Relaxed surfaces of NaSc2B2O2 (R-3m)

Miller indices refer to the conventional cell with roughly a = 3.1 Å, c = 26.8 Å. A slab's termination, or an adsorbate's site, needn't be the most stable one. Unless it was free, the lattice is the bulk crystal's, which may come from another functional.

A (0001) slab (8 B, 4 Na, 8 O and 8 Sc atoms), relaxed in r2SCAN:
28
Lattice="3.1339 0 0 0 5.4281 0 0 0 32.9835" pbc="T T F"
Na 0 0.076 7.589
O 1.567 4.576 9.031
O 0 1.762 9.129
Sc 0 3.597 10.052
Sc 1.567 0.918 10.18
B 1.567 2.723 11.922
B 0 5.417 11.941
B 0 1.813 12.034
B 1.567 4.518 12.004
Sc 1.567 0.906 13.788
Sc 0 3.616 13.787
O 1.567 2.718 14.896
O 0 5.424 14.908
Na 0 1.808 16.491
Na 1.567 4.524 16.492
O 1.567 0.909 18.076
O 0 3.615 18.088
Sc 1.567 2.717 19.197
Sc 0 5.427 19.195
B 1.567 4.52 20.95
B 1.567 0.916 21.043
B 0 1.815 20.979
B 0 3.609 21.061
Sc 0 5.415 22.803
Sc 1.567 2.736 22.932
O 1.567 4.57 23.854
O 0 1.757 23.953
Na 1.567 0.828 25.394

A (0001) slab (4 B, 2 Na, 4 O and 4 Sc atoms), relaxed in r2SCAN with the first 7 atoms held:
14
Lattice="3.1339 0 0 -1.567 2.7141 0 0 0 31.3932" pbc="T T F"
B 0 0 11.923
B 0 1.809 12.018
Sc 1.567 0.905 13.788
O 0 0 14.901
Na 0 1.809 16.492
O 1.567 0.905 18.082
Sc 0 0 19.195
Na 0 0 7.528
O 0 1.809 9.008
Sc 1.567 0.905 10.185
B 1.567 0.905 21.021
B 0 1.809 20.961
Sc 0 0 22.999
O 0 1.809 23.801
